Relaxed structures from a DFT study of Mg on Rh's site at the top of the slip by 1/6[11-2] on (111) in Rh (Fm-3m)

They can include metastable forms and reference structures, such as a clean host or a free molecule. Learned potentials proposed many of the starting structures, and made any amorphous part.

A guest at one site (MgRh119), relaxed in r2SCAN with the slip held:
120
Lattice="8.0634 -4.6554 0 0 9.3109 0 -0.5913 1.2104 22.0072" pbc="T T T"
Rh 5.377 -1.553 1.065
Rh 1.345 0.776 1.064
Rh 4.031 0.776 1.066
Rh 6.719 0.776 1.066
Rh -0.002 3.104 1.067
Rh 2.687 3.103 1.066
Rh 5.377 3.104 1.067
Rh 1.344 5.432 1.065
Rh 4.032 5.432 1.064
Rh 6.72 5.431 1.065
Rh 0 7.759 1.064
Rh 2.688 7.758 1.068
Rh 4.03 -0.776 3.257
Rh 6.717 -0.774 3.266
Rh 0.001 1.553 3.256
Rh 2.688 1.552 3.265
Rh 5.375 1.553 3.256
Rh 1.344 3.878 3.257
Rh 4.032 3.879 3.256
Rh 6.722 3.88 3.265
Rh 0 6.207 3.259
Rh 2.688 6.206 3.266
Rh 5.376 6.207 3.258
Rh 1.345 8.534 3.256
Rh 5.384 -0.003 5.443
Rh 2.689 4.664 5.443
Rh -0.011 9.304 5.436
Rh 6.722 -2.332 5.458
Rh 2.689 0.001 5.458
Rh 1.345 2.328 5.459
Rh 4.032 2.327 5.458
Rh 6.717 2.324 5.457
Rh 0.005 4.654 5.456
Rh 5.371 4.655 5.457
Rh 1.342 6.987 5.458
Rh 4.033 6.988 5.456
Rh 5.378 -1.549 7.648
Rh 1.339 0.773 7.625
Rh 4.033 0.774 7.648
Rh 6.719 0.774 7.648
Rh 2.686 3.107 7.647
Rh 1.348 5.432 7.647
Rh 4.03 5.431 7.647
Rh 6.722 5.428 7.647
Rh -0.002 7.762 7.647
Rh 0.01 3.101 7.657
Rh 5.365 3.097 7.657
Rh 2.69 7.77 7.657
Rh 4.031 -0.798 9.834
Rh 6.714 -0.774 9.832
Rh -0.01 1.559 9.821
Rh 5.39 1.552 9.833
Rh 1.325 3.89 9.832
Rh 4.039 3.893 9.833
Rh 6.723 3.881 9.834
Rh 0.001 6.21 9.832
Rh 2.687 6.202 9.83
Rh 5.379 6.207 9.832
Rh 1.344 8.522 9.823
Mg 2.693 1.555 9.884
Rh 4.782 -1.896 12.115
Rh 7.472 -1.891 12.109
Rh 0.767 0.443 12.087
Rh 6.125 0.438 12.112
Rh 2.088 2.793 12.148
Rh 4.766 2.752 12.105
Rh 7.469 2.763 12.113
Rh 0.75 5.088 12.115
Rh 3.442 5.086 12.11
Rh 6.128 5.087 12.113
Rh 2.097 7.418 12.109
Rh 3.463 0.411 12.15
Rh 7.475 -3.446 14.29
Rh 3.439 -1.126 14.315
Rh 6.127 -1.119 14.296
Rh 2.097 1.211 14.287
Rh 4.788 1.213 14.306
Rh 7.47 1.213 14.298
Rh 0.745 3.541 14.315
Rh 3.444 3.539 14.306
Rh 6.129 3.539 14.296
Rh 2.094 5.866 14.295
Rh 4.785 5.863 14.298
Rh 0.754 8.197 14.29
Rh 6.129 -2.671 16.488
Rh 2.094 -0.34 16.491
Rh 4.786 -0.341 16.493
Rh 7.473 -0.343 16.485
Rh 0.753 1.984 16.491
Rh 3.439 1.986 16.49
Rh 6.129 1.988 16.492
Rh 2.097 4.315 16.494
Rh 4.786 4.314 16.491
Rh 7.471 4.314 16.487
Rh 0.752 6.643 16.488
Rh 3.439 6.643 16.485
Rh 4.784 -1.894 18.683
Rh 7.471 -1.893 18.684
Rh 0.752 0.434 18.683
Rh 3.441 0.434 18.685
Rh 6.129 0.434 18.686
Rh 2.097 2.762 18.685
Rh 4.784 2.763 18.683
Rh 7.473 2.763 18.684
Rh 0.752 5.09 18.684
Rh 3.441 5.09 18.685
Rh 6.128 5.09 18.686
Rh 2.097 7.418 18.686
Rh 7.472 -3.445 20.879
Rh 3.441 -1.117 20.88
Rh 6.129 -1.118 20.878
Rh 2.096 1.211 20.877
Rh 4.784 1.211 20.882
Rh 7.472 1.211 20.879
Rh 0.754 3.539 20.877
Rh 3.439 3.536 20.879
Rh 6.128 3.538 20.879
Rh 2.096 5.866 20.878
Rh 4.784 5.866 20.879
Rh 0.754 8.193 20.88

A guest at one site (MgRh119), relaxed in r2SCAN with the slip held:
120
Lattice="8.0634 -4.6554 0 0 9.3109 0 -0.5913 1.2104 22.0072" pbc="T T T"
Rh 5.373 -1.551 1.07
Rh 1.344 0.776 1.067
Rh 4.032 0.777 1.061
Rh 6.72 0.776 1.065
Rh 0 3.103 1.061
Rh 2.689 3.103 1.062
Rh 5.378 3.105 1.072
Rh 1.344 5.43 1.07
Rh 4.032 5.431 1.065
Rh 6.72 5.432 1.06
Rh 0.001 7.758 1.06
Rh 2.687 7.758 1.061
Rh 4.04 -0.78 3.246
Rh 1.345 3.889 3.246
Rh 6.711 3.875 3.245
Rh 6.725 -0.777 3.262
Rh 5.372 1.548 3.263
Rh 0.001 1.551 3.26
Rh 2.686 1.55 3.26
Rh 4.027 3.878 3.263
Rh -0.001 6.212 3.262
Rh 2.689 6.212 3.262
Rh 5.379 6.204 3.261
Rh 1.344 8.537 3.259
Rh 2.693 -0.003 5.443
Rh 1.344 2.337 5.442
Rh -0.008 9.305 5.438
Rh 6.73 -2.333 5.466
Rh 5.376 -0.004 5.456
Rh 4.022 2.322 5.467
Rh 6.718 2.328 5.457
Rh 0.002 4.657 5.457
Rh 2.685 4.658 5.456
Rh 5.375 4.653 5.456
Rh 1.345 6.993 5.466
Rh 4.034 6.986 5.458
Rh 6.719 0.776 7.648
Rh 5.377 3.104 7.648
Rh 4.03 5.431 7.648
Rh 6.712 5.431 7.648
Rh 5.375 -1.552 7.651
Mg 1.342 0.775 7.66
Rh 4.038 0.776 7.653
Rh -0.001 3.11 7.651
Rh 2.691 3.108 7.652
Rh 1.344 5.431 7.65
Rh -0.003 7.753 7.65
Rh 2.693 7.755 7.653
Rh 4.021 -0.768 9.828
Rh 6.715 -0.78 9.833
Rh 5.382 1.557 9.832
Rh 1.345 3.867 9.827
Rh 4.04 3.883 9.832
Rh 6.727 3.885 9.819
Rh 0 6.202 9.832
Rh 2.683 6.206 9.834
Rh 5.372 6.21 9.83
Rh -0.01 1.551 9.853
Rh 2.704 1.562 9.855
Rh 1.338 8.526 9.855
Rh 4.785 -1.891 12.112
Rh 7.47 -1.887 12.127
Rh 0.76 0.44 12.113
Rh 3.44 0.428 12.123
Rh 6.124 0.438 12.114
Rh 2.091 2.765 12.123
Rh 4.778 2.759 12.114
Rh 7.474 2.762 12.107
Rh 0.754 5.09 12.112
Rh 3.441 5.084 12.114
Rh 6.13 5.092 12.107
Rh 2.102 7.411 12.127
Rh 7.471 -3.447 14.299
Rh 3.441 -1.119 14.303
Rh 6.128 -1.116 14.296
Rh 2.096 1.21 14.301
Rh 4.784 1.211 14.3
Rh 7.472 1.212 14.295
Rh 0.751 3.54 14.302
Rh 3.441 3.539 14.3
Rh 6.129 3.539 14.295
Rh 2.098 5.866 14.297
Rh 4.785 5.865 14.295
Rh 0.75 8.193 14.298
Rh 6.128 -2.669 16.488
Rh 2.097 -0.342 16.49
Rh 4.784 -0.341 16.491
Rh 7.472 -0.34 16.487
Rh 0.753 1.986 16.49
Rh 3.441 1.987 16.488
Rh 6.129 1.986 16.488
Rh 2.096 4.313 16.489
Rh 4.785 4.314 16.489
Rh 7.471 4.314 16.487
Rh 0.752 6.642 16.49
Rh 3.44 6.641 16.488
Rh 4.785 -1.893 18.684
Rh 7.473 -1.893 18.682
Rh 0.752 0.435 18.682
Rh 3.44 0.435 18.686
Rh 6.128 0.435 18.685
Rh 2.096 2.761 18.683
Rh 4.784 2.762 18.685
Rh 7.473 2.762 18.684
Rh 0.753 5.09 18.684
Rh 3.441 5.089 18.685
Rh 6.128 5.09 18.683
Rh 2.097 7.417 18.685
Rh 7.473 -3.445 20.877
Rh 3.441 -1.117 20.878
Rh 6.127 -1.117 20.879
Rh 2.095 1.211 20.878
Rh 4.785 1.21 20.879
Rh 7.473 1.211 20.878
Rh 0.753 3.538 20.878
Rh 3.441 3.538 20.88
Rh 6.128 3.538 20.878
Rh 2.096 5.866 20.878
Rh 4.784 5.865 20.878
Rh 0.752 8.192 20.879

A guest at one site (MgRh119), relaxed in r2SCAN with the slip held:
120
Lattice="8.0634 -4.6554 0 0 9.3109 0 -0.5913 1.2104 22.0072" pbc="T T T"
Rh 4.039 0.771 1.05
Rh 1.344 5.441 1.049
Rh 5.379 -1.556 1.066
Rh 1.344 0.777 1.062
Rh 6.725 0.775 1.067
Rh 0 3.103 1.063
Rh 2.687 3.103 1.064
Rh 5.372 3.099 1.067
Rh 4.026 5.43 1.067
Rh 6.712 5.426 1.05
Rh -0.002 7.764 1.067
Rh 2.69 7.764 1.067
Rh -0.008 1.547 3.242
Rh 2.695 1.547 3.243
Rh 1.344 3.89 3.242
Rh 4.035 -0.774 3.262
Rh 6.73 -0.782 3.27
Rh 5.376 1.548 3.262
Rh 4.022 3.873 3.27
Rh 6.716 3.881 3.261
Rh 0.002 6.21 3.262
Rh 2.685 6.209 3.262
Rh 5.375 6.203 3.261
Rh 1.344 8.546 3.27
Rh 6.712 -2.327 5.457
Rh 2.693 -0.007 5.457
Rh 5.377 0 5.459
Mg 1.341 2.325 5.453
Rh 4.039 2.328 5.459
Rh 6.72 2.329 5.458
Rh -0.004 4.662 5.456
Rh 2.691 4.662 5.457
Rh 5.375 4.655 5.457
Rh 1.345 6.984 5.458
Rh 4.033 6.983 5.458
Rh -0.004 9.305 5.457
Rh 5.375 -1.547 7.649
Rh 4.022 0.781 7.641
Rh 6.717 0.773 7.65
Rh 5.376 3.107 7.65
Rh 1.343 5.421 7.64
Rh 4.034 5.429 7.65
Rh 6.729 5.437 7.64
Rh 0.003 7.757 7.65
Rh 1.344 0.77 7.668
Rh -0.004 3.106 7.667
Rh 2.695 3.108 7.666
Rh 2.685 7.757 7.651
Rh 4.028 -0.775 9.831
Rh -0.006 1.549 9.839
Rh 2.688 1.551 9.837
Rh 5.373 1.557 9.834
Rh 1.342 3.878 9.837
Rh 6.723 3.88 9.831
Rh -0.002 6.204 9.831
Rh 2.691 6.203 9.834
Rh 5.378 6.209 9.831
Rh 6.717 -0.768 9.852
Rh 4.034 3.881 9.852
Rh 1.351 8.529 9.852
Rh 4.785 -1.894 12.112
Rh 7.473 -1.893 12.12
Rh 0.754 0.435 12.12
Rh 3.441 0.434 12.117
Rh 6.127 0.432 12.11
Rh 2.095 2.762 12.114
Rh 4.786 2.762 12.119
Rh 7.471 2.763 12.113
Rh 0.754 5.091 12.117
Rh 3.44 5.091 12.119
Rh 6.129 5.09 12.111
Rh 2.093 7.418 12.11
Rh 7.471 -3.445 14.298
Rh 3.44 -1.118 14.295
Rh 6.127 -1.117 14.298
Rh 2.098 1.21 14.299
Rh 4.784 1.211 14.3
Rh 7.471 1.21 14.294
Rh 0.754 3.539 14.298
Rh 3.441 3.539 14.298
Rh 6.129 3.538 14.297
Rh 2.097 5.865 14.298
Rh 4.784 5.866 14.298
Rh 0.753 8.193 14.3
Rh 6.128 -2.669 16.489
Rh 2.097 -0.341 16.489
Rh 4.785 -0.342 16.489
Rh 7.474 -0.341 16.486
Rh 0.752 1.987 16.487
Rh 3.44 1.987 16.491
Rh 6.129 1.986 16.488
Rh 2.095 4.313 16.488
Rh 4.784 4.314 16.489
Rh 7.472 4.314 16.49
Rh 0.752 6.642 16.489
Rh 3.44 6.642 16.489
Rh 4.784 -1.894 18.683
Rh 7.472 -1.893 18.682
Rh 0.753 0.434 18.684
Rh 3.441 0.434 18.684
Rh 6.127 0.435 18.684
Rh 2.096 2.762 18.682
Rh 4.785 2.762 18.683
Rh 7.472 2.763 18.683
Rh 0.753 5.09 18.683
Rh 3.442 5.09 18.685
Rh 6.127 5.09 18.682
Rh 2.096 7.418 18.682
Rh 7.472 -3.446 20.873
Rh 3.44 -1.118 20.877
Rh 6.128 -1.116 20.873
Rh 2.096 1.21 20.873
Rh 4.782 1.212 20.883
Rh 7.472 1.21 20.873
Rh 0.753 3.539 20.88
Rh 3.44 3.539 20.873
Rh 6.128 3.538 20.877
Rh 2.097 5.865 20.873
Rh 4.786 5.867 20.884
Rh 0.753 8.192 20.883

A guest at one site (MgRh119), relaxed in r2SCAN with the slip held:
120
Lattice="8.0634 -4.6554 0 0 9.3109 0 -0.5913 1.2104 22.0072" pbc="T T T"
Rh 1.337 0.771 1.049
Rh 4.038 0.771 1.049
Rh 2.688 3.113 1.048
Rh 5.38 -1.55 1.066
Rh 6.72 0.772 1.066
Rh 0.011 3.098 1.074
Rh 5.366 3.098 1.075
Rh 1.347 5.434 1.065
Rh 4.028 5.433 1.066
Rh 6.718 5.428 1.066
Rh -0.003 7.761 1.065
Rh 2.688 7.77 1.075
Rh 4.035 -0.782 3.262
Rh 6.719 -0.776 3.262
Rh -0.009 1.552 3.261
Mg 2.689 1.554 3.261
Rh 5.385 1.552 3.263
Rh 1.339 3.886 3.261
Rh 4.036 3.886 3.262
Rh 6.72 3.879 3.262
Rh 0.001 6.207 3.262
Rh 2.687 6.207 3.261
Rh 5.375 6.207 3.262
Rh 1.34 8.528 3.261
Rh 2.688 4.645 5.449
Rh 0.009 9.317 5.449
Rh 6.72 -2.324 5.458
Rh 2.688 -0.01 5.477
Rh 5.366 0.006 5.45
Rh 1.337 2.333 5.476
Rh 4.038 2.331 5.477
Rh 6.72 2.331 5.459
Rh -0.004 4.654 5.457
Rh 5.378 4.654 5.459
Rh 1.347 6.983 5.458
Rh 4.03 6.981 5.458
Rh 5.37 -1.551 7.648
Rh 6.715 0.78 7.649
Rh 1.342 5.426 7.648
Rh 4.033 5.425 7.649
Rh 6.724 5.436 7.65
Rh 0.006 7.76 7.649
Rh 1.346 0.777 7.652
Rh 4.03 0.776 7.652
Rh -0.009 3.108 7.666
Rh 2.687 3.102 7.652
Rh 5.387 3.11 7.666
Rh 2.687 7.749 7.667
Rh 4.033 -0.776 9.839
Rh 6.722 -0.777 9.829
Rh 0 1.55 9.839
Rh 2.688 1.552 9.831
Rh 5.375 1.551 9.839
Rh 1.345 3.881 9.838
Rh 4.031 3.879 9.839
Rh 6.718 3.879 9.828
Rh 0.001 6.207 9.835
Rh 2.687 6.208 9.829
Rh 5.376 6.208 9.835
Rh 1.342 8.536 9.84
Rh 4.784 -1.894 12.114
Rh 7.472 -1.893 12.114
Rh 0.752 0.435 12.116
Rh 3.44 0.434 12.114
Rh 6.129 0.434 12.114
Rh 2.097 2.761 12.113
Rh 4.785 2.763 12.114
Rh 7.472 2.762 12.112
Rh 0.752 5.091 12.114
Rh 3.441 5.091 12.113
Rh 6.128 5.089 12.114
Rh 2.097 7.418 12.116
Rh 7.471 -3.445 14.297
Rh 3.44 -1.118 14.298
Rh 6.129 -1.117 14.297
Rh 2.096 1.211 14.295
Rh 4.784 1.211 14.298
Rh 7.471 1.211 14.298
Rh 0.754 3.538 14.295
Rh 3.439 3.538 14.295
Rh 6.129 3.538 14.297
Rh 2.097 5.865 14.296
Rh 4.785 5.866 14.298
Rh 0.753 8.193 14.298
Rh 6.128 -2.669 16.487
Rh 2.096 -0.343 16.488
Rh 4.785 -0.341 16.488
Rh 7.471 -0.341 16.488
Rh 0.753 1.986 16.487
Rh 3.44 1.987 16.486
Rh 6.128 1.986 16.488
Rh 2.097 4.314 16.487
Rh 4.785 4.314 16.489
Rh 7.472 4.314 16.487
Rh 0.753 6.642 16.487
Rh 3.44 6.642 16.487
Rh 4.784 -1.894 18.682
Rh 7.472 -1.892 18.678
Rh 0.753 0.433 18.678
Rh 3.439 0.434 18.678
Rh 6.127 0.436 18.688
Rh 2.097 2.763 18.684
Rh 4.785 2.764 18.678
Rh 7.472 2.762 18.682
Rh 0.752 5.089 18.678
Rh 3.441 5.09 18.678
Rh 6.13 5.091 18.688
Rh 2.097 7.416 18.688
Rh 7.464 -3.45 20.862
Rh 3.442 -1.112 20.88
Rh 6.132 -1.122 20.879
Rh 2.097 1.212 20.876
Rh 4.793 1.206 20.862
Rh 7.478 1.209 20.88
Rh 0.753 3.538 20.876
Rh 3.439 3.537 20.876
Rh 6.125 3.534 20.879
Rh 2.097 5.875 20.862
Rh 4.779 5.864 20.879
Rh 0.751 8.199 20.88

A guest at one site (MgRh119), relaxed in r2SCAN with the slip held:
120
Lattice="8.0634 -4.6554 0 0 9.3109 0 -0.5913 1.2104 22.0072" pbc="T T T"
Rh 5.376 -1.551 1.067
Mg 1.344 0.775 1.067
Rh 4.04 0.776 1.067
Rh 6.72 0.776 1.066
Rh -0.005 3.11 1.066
Rh 2.692 3.11 1.067
Rh 5.376 3.104 1.067
Rh 1.344 5.432 1.066
Rh 4.031 5.431 1.067
Rh 6.711 5.432 1.066
Rh -0.004 7.753 1.067
Rh 2.692 7.752 1.068
Rh 4.021 -0.77 3.254
Rh 6.716 -0.778 3.262
Rh -0.007 1.556 3.28
Rh 2.696 1.557 3.28
Rh 5.377 1.555 3.263
Rh 1.343 3.868 3.253
Rh 4.035 3.877 3.263
Rh 6.729 3.885 3.254
Rh 0.003 6.206 3.262
Rh 2.685 6.204 3.263
Rh 5.375 6.211 3.261
Rh 1.344 8.526 3.28
Rh 6.711 -2.324 5.474
Rh 2.688 0 5.461
Rh 5.372 0.004 5.458
Rh 1.344 2.327 5.461
Rh 4.04 2.333 5.475
Rh 6.725 2.329 5.458
Rh 2.69 4.65 5.458
Rh -0.002 4.65 5.457
Rh 5.379 4.66 5.457
Rh 1.344 6.973 5.474
Rh 4.026 6.985 5.458
Rh 0.001 9.312 5.461
Rh 5.377 -1.553 7.645
Rh 1.344 0.776 7.648
Rh 5.373 3.102 7.646
Rh 1.344 5.433 7.646
Rh 4.032 0.775 7.656
Rh 6.72 0.776 7.652
Rh 0.001 3.105 7.654
Rh 2.688 3.105 7.656
Rh 4.031 5.431 7.651
Rh 6.719 5.43 7.655
Rh -0.002 7.759 7.655
Rh 2.689 7.76 7.655
Rh 4.031 -0.778 9.834
Rh 6.719 -0.776 9.833
Rh 0.002 1.552 9.833
Rh 2.687 1.551 9.833
Rh 5.375 1.553 9.835
Rh 1.342 3.88 9.832
Rh 4.032 3.88 9.836
Rh 6.72 3.88 9.833
Rh 0.001 6.206 9.835
Rh 2.688 6.207 9.834
Rh 5.376 6.208 9.834
Rh 1.344 8.536 9.833
Rh 4.784 -1.893 12.113
Rh 7.473 -1.894 12.111
Rh 0.751 0.435 12.111
Rh 3.44 0.436 12.115
Rh 6.129 0.434 12.112
Rh 2.098 2.762 12.112
Rh 4.784 2.762 12.114
Rh 7.472 2.762 12.114
Rh 0.752 5.09 12.113
Rh 3.44 5.09 12.113
Rh 6.128 5.09 12.113
Rh 2.097 7.419 12.114
Rh 7.472 -3.445 14.295
Rh 3.44 -1.118 14.296
Rh 6.126 -1.116 14.297
Rh 2.096 1.211 14.295
Rh 4.785 1.21 14.296
Rh 7.472 1.21 14.296
Rh 0.753 3.537 14.295
Rh 3.443 3.539 14.298
Rh 6.128 3.538 14.295
Rh 2.096 5.866 14.295
Rh 4.784 5.866 14.296
Rh 0.753 8.192 14.296
Rh 6.129 -2.668 16.482
Rh 2.095 -0.342 16.482
Rh 4.783 -0.34 16.492
Rh 7.472 -0.342 16.482
Rh 0.753 1.987 16.489
Rh 3.44 1.987 16.483
Rh 6.128 1.986 16.487
Rh 2.097 4.314 16.483
Rh 4.786 4.315 16.493
Rh 7.473 4.313 16.482
Rh 0.753 6.64 16.492
Rh 3.44 6.642 16.486
Rh 4.788 -1.898 18.684
Rh 7.473 -1.894 18.681
Rh 0.753 0.436 18.68
Rh 3.449 0.43 18.667
Rh 6.134 0.433 18.684
Rh 2.095 2.761 18.681
Rh 4.781 2.758 18.684
Rh 7.471 2.768 18.684
Rh 0.753 5.1 18.667
Rh 3.435 5.089 18.684
Rh 6.12 5.085 18.667
Rh 2.098 7.423 18.685
Rh 7.465 -3.45 20.861
Rh 3.444 -1.116 20.879
Rh 6.138 -1.123 20.887
Rh 2.103 1.208 20.861
Rh 4.785 1.206 20.879
Rh 7.474 1.213 20.878
Rh 0.753 3.547 20.861
Rh 3.431 3.532 20.888
Rh 6.125 3.54 20.878
Rh 2.094 5.867 20.879
Rh 4.783 5.862 20.878
Rh 0.753 8.205 20.888
